Relaxed structures from a DFT study of the aqueous oxidation of the Si-Si bond of SiH3-SiH3 (a cluster model of silicon) by H2O2 with HCl; 3 further explicit waters, its parts already together

They can include metastable forms and fragments. Learned potentials proposed many of the starting structures.

The reactants' complex (1 Cl, 15 H, 5 O and 2 Si atoms, singlet), relaxed in B3LYP-D4 in a continuum of water:
23
pbc="F F F"
Si 0.684 0.593 -3.129
Si -0.942 2.01 -2.202
O -1.768 -1.107 0.258
O -2.153 -1.49 1.587
Cl -0.314 -0.204 3.711
O 1.516 -2.272 2.205
O 0.871 -0.925 0.135
O 1.145 1.29 1.368
H 0.244 -0.824 -3.058
H 1.976 0.734 -2.409
H 0.9 0.948 -4.557
H -0.488 3.425 -2.26
H -2.218 1.893 -2.956
H -1.202 1.659 -0.78
H -0.13 -1.015 0.098
H -2.208 -0.245 0.122
H -1.503 -1.02 2.183
H 0.972 -1.738 2.834
H 1.147 -3.169 2.242
H 0.672 0.989 2.183
H 1.171 -1.56 0.893
H 0.6 2.008 1.007
H 1.027 0.02 0.524

The products' complex (1 Cl, 15 H, 5 O and 2 Si atoms, singlet), relaxed in B3LYP-D4 in a continuum of water:
23
pbc="F F F"
Si 0.56 2.375 0.466
Si 1.531 0.732 -1.98
O -0.519 -2.102 1.043
O 1.175 1.092 -0.397
Cl -2.717 0.849 -0.822
O -2.175 -0.373 1.958
O 1.807 -1.044 1.337
O -1.116 -1.711 -1.412
H -0.27 1.842 1.565
H -0.222 3.258 -0.428
H 1.701 3.135 1.034
H 0.346 0.967 -2.834
H 2.649 1.593 -2.437
H 1.939 -0.688 -2.019
H 1.731 -0.28 0.726
H -2.395 0.097 1.109
H -0.733 -2.024 0.037
H -1.161 -1.431 1.49
H -1.724 0.294 2.502
H 2.541 -1.579 0.994
H 0.429 -1.737 1.173
H -1.664 -0.885 -1.321
H -1.714 -2.378 -1.784

An intermediate (1 Cl, 15 H, 5 O and 2 Si atoms, singlet), relaxed in B3LYP-D4 in a continuum of water:
23
pbc="F F F"
Si 2.364 0.273 2.935
Si 0.448 -0.007 1.577
O 1.88 0.185 0.133
O 1.487 0.149 -1.303
Cl 0.145 2.627 -2.097
O -2.571 -0.768 -1.629
O -0.061 -1.86 -1.725
O -2.376 1.577 -0.933
H 3.712 0.456 2.331
H 2.452 -0.911 3.84
H 2.119 1.454 3.814
H 0.097 -1.334 0.996
H -0.257 1.155 0.968
H -0.45 -0.124 2.831
H 0.865 -0.658 -1.452
H 0.98 1.019 -1.526
H -3.103 -1.278 -0.997
H 0.141 -2.31 -2.563
H -2.457 0.52 -1.222
H 0.052 -2.532 -1.03
H -1.681 -1.203 -1.653
H -1.518 1.955 -1.331
H -2.268 1.614 0.036
